Relaxed surfaces of VO2 (Pbcn)

Miller indices refer to the conventional cell with roughly a = 4.5 Å, b = 5.3 Å, c = 4.8 Å. A slab's termination, or an adsorbate's site, needn't be the most stable one. Unless it was free, the lattice is the bulk crystal's, which may come from another functional.

A (100) slab (24 O and 12 V atoms, net moment 12 μB), relaxed in r2SCAN with the first 16 atoms held:
36
Lattice="4.8552 0 0 0 5.369 0 0 0 28.1489" pbc="T T F"
O 0.42 1.993 11.741
O 2.848 3.376 11.741
O 2.848 0.692 11.947
O 0.42 4.677 11.947
V 1.214 0.903 12.959
V 3.641 4.466 12.959
O 4.435 0.692 13.971
O 2.007 4.677 13.971
O 2.007 1.993 14.178
O 4.435 3.376 14.178
V 3.641 1.781 15.19
V 1.214 3.588 15.19
O 0.42 1.993 16.202
O 2.848 3.376 16.202
O 2.848 0.692 16.408
O 0.42 4.677 16.408
O 1.012 1.181 7.296
O 3.44 4.188 7.296
V 0.948 1.218 8.849
V 3.375 4.151 8.849
O 4.205 0.414 9.472
O 2.354 2.422 9.494
O 4.781 2.947 9.494
O 1.778 4.955 9.472
V 3.645 1.742 10.763
V 1.218 3.627 10.763
V 1.218 0.943 17.386
V 3.645 4.426 17.386
O 4.781 0.262 18.655
O 1.778 2.27 18.677
O 4.205 3.099 18.677
O 2.354 5.107 18.655
V 3.375 1.466 19.3
V 0.948 3.903 19.3
O 3.44 1.504 20.853
O 1.012 3.865 20.853

A (021) slab (40 O and 20 V atoms, net moment 20 μB), relaxed in r2SCAN with the first 20 atoms held:
60
Lattice="4.4608 0 0 0 11.0959 0 0 0 25.5743" pbc="T T F"
O 3.449 2.158 11.246
O 3.449 4.951 11.211
O 3.242 7.706 11.246
O 3.242 10.499 11.211
O 1.218 0.793 11.979
O 1.012 3.547 12.014
O 1.012 6.34 11.979
O 1.218 9.095 12.014
V 2.23 2.325 12.584
V 0 7.873 12.584
V 0 4.874 12.99
V 2.23 10.422 12.99
O 3.242 0.859 13.596
O 3.242 3.652 13.56
O 3.449 6.407 13.596
O 3.449 9.2 13.56
O 1.218 5.042 14.328
O 1.012 10.589 14.328
O 1.218 2.248 14.364
O 1.012 7.796 14.364
O 1.794 3.311 7.125
O 0.437 8.859 7.125
O 1.224 0.585 7.305
O 1.006 6.133 7.305
V 2.013 4.91 7.959
V 0.217 10.458 7.959
V 2.183 1.941 8.255
V 0.047 7.489 8.255
O 3.446 0.715 8.699
O 3.246 6.263 8.699
O 3.342 3.48 8.923
O 3.35 9.028 8.923
O 1.031 2.068 9.635
O 1.22 4.856 9.634
O 1.2 7.616 9.635
O 1.01 10.404 9.634
V 4.424 3.588 10.26
V 2.267 9.136 10.26
V 4.455 0.635 10.634
V 2.236 6.183 10.634
V 0.006 1.016 14.941
V 2.225 6.564 14.941
V 2.194 3.611 15.314
V 0.037 9.159 15.314
O 3.451 2.343 15.94
O 3.261 5.131 15.94
O 3.241 7.891 15.94
O 3.43 10.679 15.94
O 1.111 3.719 16.652
O 1.119 9.267 16.652
O 1.015 0.936 16.876
O 1.215 6.484 16.876
V 4.414 5.258 17.319
V 2.277 10.806 17.319
V 4.244 2.289 17.615
V 2.447 7.837 17.615
O 3.236 1.066 18.269
O 3.455 6.614 18.269
O 4.024 3.888 18.449
O 2.667 9.436 18.449

A (102) slab (40 O and 20 V atoms, net moment 20 μB), relaxed in r2SCAN with the first 22 atoms held:
60
Lattice="5.369 0 0 0 10.1572 0 0 0 25.6483" pbc="T T F"
O 1.993 2.647 11.545
O 3.376 7.726 11.545
O 4.677 2.828 11.643
O 0.692 7.907 11.643
V 3.588 1.379 11.758
V 1.781 6.457 11.758
O 0.692 5.008 11.873
O 4.677 10.086 11.873
O 1.993 0.111 11.971
O 3.376 5.189 11.971
V 0.903 3.338 12.824
V 4.466 8.417 12.824
O 3.376 1.487 13.677
O 1.993 6.565 13.677
O 0.692 1.668 13.776
O 4.677 6.747 13.776
V 1.781 0.218 13.89
V 3.588 5.297 13.89
O 4.677 3.847 14.005
O 0.692 8.926 14.005
O 1.993 4.029 14.104
O 3.376 9.107 14.104
O 4.132 0.435 7.385
O 1.237 5.513 7.385
V 4.265 0.211 8.928
V 1.104 5.29 8.928
O 0.218 3.699 9.389
O 2.673 4.066 9.412
O 5.151 8.777 9.389
O 2.696 9.145 9.412
O 0.615 0.981 9.503
O 4.754 6.06 9.503
V 1.692 2.515 9.742
V 3.677 7.594 9.742
O 3.315 1.452 9.827
O 2.054 6.531 9.827
V 4.253 4.436 10.582
V 1.116 9.515 10.582
V 4.578 2.139 14.871
V 0.791 7.218 14.871
O 2.046 0.355 15.901
V 1.724 4.194 15.881
O 3.323 5.434 15.901
V 3.645 9.272 15.881
O 4.743 0.498 16.023
O 0.626 5.577 16.023
O 3.419 2.901 16.197
O 1.95 7.98 16.197
O 0.78 2.75 16.251
O 4.589 7.828 16.251
V 1.081 1.033 17.327
V 4.288 6.111 17.327
V 3.778 2.761 17.898
V 1.591 7.84 17.898
O 4.003 4.42 18.26
O 1.366 9.499 18.26
O 5.044 1.684 18.355
O 2.323 2.003 18.377
O 0.325 6.762 18.355
O 3.046 7.081 18.377

A (110) slab (32 O and 16 V atoms, net moment 16 μB), relaxed in r2SCAN with the first 20 atoms held:
48
Lattice="4.8552 0 0 0 6.9803 0 0 0 27.2938" pbc="T T F"
V 3.641 3.435 11.354
V 3.641 6.925 11.354
O 4.435 1.818 11.595
O 2.848 5.308 11.595
O 2.007 2.951 12.268
O 0.42 6.441 12.268
V 1.214 1.334 12.509
V 1.214 4.824 12.509
O 2.848 0.525 13.152
O 4.435 4.015 13.152
O 0.42 1.394 14.142
O 2.007 4.884 14.142
V 3.641 0.584 14.785
V 3.641 4.074 14.785
O 2.848 2.458 15.026
O 4.435 5.948 15.026
O 2.007 0.1 15.699
O 0.42 3.59 15.699
V 1.214 1.974 15.94
V 1.214 5.464 15.94
O 0.171 0.052 7.178
O 2.256 3.542 7.178
O 2.842 1.086 8.021
O 4.441 4.576 8.021
V 3.475 2.898 8.068
V 3.808 6.388 8.068
O 0.427 2.303 8.606
O 2.001 5.793 8.606
V 1.306 0.607 8.98
V 1.122 4.097 8.98
O 2.796 3.293 9.673
O 4.486 6.783 9.673
O 1.984 0.767 10.611
O 0.444 4.257 10.611
O 4.412 1.151 16.682
O 2.871 4.641 16.682
O 2.059 2.116 17.621
O 0.369 5.606 17.621
V 3.733 1.312 18.314
V 3.549 4.802 18.314
O 4.428 3.106 18.687
O 2.855 6.596 18.687
V 1.381 2.51 19.226
V 1.047 6.001 19.226
O 0.414 0.832 19.273
O 2.013 4.322 19.273
O 2.599 1.867 20.116
O 4.684 5.357 20.116
